Relaxed crystal structures

ZrS3 (P21/m), relaxed in vdW-DF3-opt2:
{"group": "P2_1/m", "cell": {"a": 5.12, "b": 3.62, "c": 8.949, "beta": 97.14}, "sites": [["Zr", "2e", 0.2162, 0.25, 0.3441], ["S", "2e", 0.0295, 0.25, 0.83], ["S", "2e", 0.6217, 0.25, 0.8345], ["S", "2e", 0.7376, 0.25, 0.4445]]}

ZrPtSn (F-43m), relaxed in vdW-DF3-opt2:
{"group": "F-43m", "cell": {"a": 6.371}, "sites": [["Zr", "4a", 0, 0, 0], ["Sn", "4b", 0.5, 0.5, 0.5], ["Pt", "4c", 0.25, 0.25, 0.25]]}

BaZrSe3 (Pnma), relaxed in vdW-DF3-opt2:
{"group": "Pnma", "cell": {"a": 8.994, "b": 4.02, "c": 14.918}, "sites": [["Ba", "4c", 0.4314, 0.25, 0.826], ["Zr", "4c", 0.1628, 0.25, 0.06], ["Se", "4c", 0.2889, 0.25, 0.2153], ["Se", "4c", 0.1663, 0.25, 0.4951], ["Se", "4c", 0.029, 0.25, 0.8925]]}

Ba2ZrSe4 (I4/mmm), relaxed in vdW-DF3-opt2:
{"group": "I4/mmm", "cell": {"a": 5.157, "c": 16.333}, "sites": [["Ba", "4e", 0, 0, 0.3594], ["Zr", "2a", 0, 0, 0], ["Se", "4c", 0, 0.5, 0], ["Se", "4e", 0, 0, 0.1658]]}

Ba2ZrSe2S2 (I4/mmm), relaxed in vdW-DF3-opt2:
{"group": "I4/mmm", "cell": {"a": 4.96, "c": 16.313}, "sites": [["Ba", "4e", 0, 0, 0.3622], ["Zr", "2a", 0, 0, 0], ["S", "4c", 0, 0.5, 0], ["Se", "4e", 0, 0, 0.166]]}

Ba2ZrS4 (I4/mmm), relaxed in vdW-DF3-opt2:
{"group": "I4/mmm", "cell": {"a": 4.946, "c": 15.693}, "sites": [["Ba", "4e", 0, 0, 0.3587], ["Zr", "2a", 0, 0, 0], ["S", "4c", 0, 0.5, 0], ["S", "4e", 0, 0, 0.1641]]}

Ba10Zr4TiS20 (I4/m), relaxed in vdW-DF3-opt2:
{"group": "I4/m", "cell": {"a": 10.955, "c": 15.688}, "sites": [["Ba", "4e", 0, 0, 0.3568], ["Ba", "16i", 0.2009, 0.4006, 0.3588], ["Ti", "2a", 0, 0, 0], ["Zr", "8h", 0.1991, 0.3942, 0], ["S", "8h", 0.0967, 0.1931, 0], ["S", "8h", 0.2988, 0.5976, 0], ["S", "4c", 0, 0.5, 0], ["S", "4e", 0, 0, 0.1588], ["S", "16i", 0.1999, 0.3969, 0.1642]]}

Ba8Zr3TiSe4S12 (Cmmm), relaxed in vdW-DF3-opt2:
{"group": "Cmmm", "cell": {"a": 6.926, "b": 15.998, "c": 13.856}, "sites": [["Ba", "4i", 0, 0.3551, 0], ["Ba", "4j", 0, 0.3571, 0.5], ["Ba", "8n", 0, 0.1355, 0.248], ["Ti", "2a", 0, 0, 0], ["Zr", "2d", 0, 0, 0.5], ["Zr", "4l", 0, 0.5, 0.2441], ["S", "8o", 0.2447, 0, 0.1196], ["S", "8o", 0.2531, 0, 0.3737], ["S", "4i", 0, 0.1564, 0], ["S", "4j", 0, 0.1618, 0.5], ["Se", "8n", 0, 0.3316, 0.2471]]}

Ba8Zr3TiSe2S14 (Cmmm), relaxed in vdW-DF3-opt2:
{"group": "Cmmm", "cell": {"a": 6.918, "b": 15.834, "c": 13.846}, "sites": [["Ba", "4i", 0, 0.3619, 0], ["Ba", "4j", 0, 0.3589, 0.5], ["Ba", "8n", 0, 0.1419, 0.2511], ["Ti", "2a", 0, 0, 0], ["Zr", "2d", 0, 0, 0.5], ["Zr", "4l", 0, 0.5, 0.2446], ["S", "8o", 0.2415, 0, 0.121], ["S", "8o", 0.2515, 0, 0.3736], ["Se", "4i", 0, 0.1637, 0], ["S", "4j", 0, 0.1639, 0.5], ["S", "8n", 0, 0.3369, 0.248]]}

Ba8Zr3TiSe2S14 (Cmmm), no spin, relaxed in vdW-DF3-opt2:
{"group": "Cmmm", "cell": {"a": 6.919, "b": 15.846, "c": 13.837}, "sites": [["Ba", "4i", 0, 0.3564, 0], ["Ba", "4j", 0, 0.3647, 0.5], ["Ba", "8n", 0, 0.1419, 0.2445], ["Ti", "2a", 0, 0, 0], ["Zr", "2d", 0, 0, 0.5], ["Zr", "4l", 0, 0.5, 0.2432], ["S", "8o", 0.2425, 0, 0.1196], ["S", "8o", 0.2503, 0, 0.3722], ["S", "4i", 0, 0.1587, 0], ["Se", "4j", 0, 0.1688, 0.5], ["S", "8n", 0, 0.3369, 0.2436]]}

Ba8Zr3TiSe2S14 (C2/m), relaxed in vdW-DF3-opt2:
{"group": "C2/m", "cell": {"a": 13.849, "b": 13.853, "c": 8.638, "beta": 113.62}, "sites": [["Ba", "4i", 0.1815, 0, 0.7258], ["Ba", "4i", 0.6787, 0, 0.716], ["Ba", "8j", 0.429, 0.2496, 0.7163], ["Ti", "2a", 0, 0, 0], ["Zr", "2b", 0, 0.5, 0], ["Zr", "4e", 0.25, 0.25, 0], ["S", "8j", 0.1218, 0.122, 0.0006], ["S", "8j", 0.3753, 0.1253, 0.0007], ["Se", "4i", 0.082, 0, 0.3283], ["S", "4i", 0.5816, 0, 0.3269], ["S", "8j", 0.3315, 0.2499, 0.3262]]}

Ba8Zr3TiSe2S14 (P4mm), relaxed in vdW-DF3-opt2:
{"group": "P4mm", "cell": {"a": 6.911, "c": 16.121}, "sites": [["Ba", "2c", 0.5, 0, 0], ["Ba", "2c", 0.5, 0, 0.2886], ["Ba", "2c", 0.5, 0, 0.7053], ["Ba", "1a", 0, 0, 0.4979], ["Ba", "1b", 0.5, 0.5, 0.4962], ["Ti", "1a", 0, 0, 0.1605], ["Zr", "1b", 0.5, 0.5, 0.1541], ["Zr", "1a", 0, 0, 0.8456], ["Zr", "1b", 0.5, 0.5, 0.8373], ["S", "1a", 0, 0, 0.0028], ["S", "1b", 0.5, 0.5, 0.9984], ["S", "4d", 0.2435, 0.2435, 0.1514], ["S", "4d", 0.2505, 0.2505, 0.8458], ["S", "1a", 0, 0, 0.3077], ["S", "1b", 0.5, 0.5, 0.3106], ["S", "1a", 0, 0, 0.6857], ["S", "1b", 0.5, 0.5, 0.682], ["Se", "2c", 0.5, 0, 0.4966]]}
